Relaxed surfaces of Pt4AgAu (P3m1)

Miller indices refer to the conventional cell with roughly a = 5.6 Å, c = 14.0 Å. A slab's termination, or an adsorbate's site, needn't be the most stable one. Unless it was free, the lattice is the bulk crystal's, which may come from another functional.

A (0001) slab (4 Ag, 4 Au and 16 Pt atoms), relaxed in r2SCAN with the first 8 atoms held:
24
Lattice="5.6155 0 0 -2.8078 4.8632 0 0 0 26.0095" pbc="T T F"
Pt 0 3.242 11.777
Pt 1.403 0.81 11.853
Pt 4.213 0.81 11.853
Pt 2.808 3.244 11.853
Pt 0 0 14.112
Pt -1.401 2.433 14.1
Pt 1.401 2.433 14.1
Pt 0 4.86 14.1
Ag 2.808 0.006 7.153
Ag 1.409 2.429 7.153
Ag 4.207 2.429 7.153
Pt 0 0 7.377
Pt 0 1.63 9.553
Pt 2.808 1.621 9.57
Pt -1.396 4.048 9.553
Pt 1.396 4.048 9.553
Pt 0 1.61 16.352
Pt -1.413 4.058 16.352
Pt 1.413 4.058 16.352
Ag 2.808 1.621 16.455
Au 0 3.242 18.694
Au 1.4 0.808 18.814
Au 4.216 0.808 18.814
Au 2.808 3.247 18.814

A (0001) slab (4 Ag, 4 Au and 16 Pt atoms), relaxed in r2SCAN with the first 8 atoms held:
24
Lattice="5.6155 0 0 -2.8078 4.8632 0 0 0 26.1561" pbc="T T F"
Pt 0 1.616 12.032
Pt -1.408 4.055 12.032
Pt 1.408 4.055 12.032
Pt 2.808 1.621 12.078
Pt 1.403 0.81 14.346
Pt 4.213 0.81 14.346
Pt 0 3.242 14.269
Pt 2.808 3.244 14.346
Au 0 3.242 7.24
Au 1.4 0.808 7.317
Au 4.216 0.808 7.317
Au 2.808 3.247 7.317
Ag 2.808 0.001 9.7
Ag 1.405 2.431 9.7
Ag 4.211 2.431 9.7
Pt 0 0 9.772
Pt 0 0 16.578
Pt 2.808 0.013 16.581
Pt 1.415 2.425 16.581
Pt 4.2 2.425 16.581
Pt 0 1.619 18.787
Pt -1.406 4.054 18.787
Pt 1.406 4.054 18.787
Ag 2.808 1.621 19.147
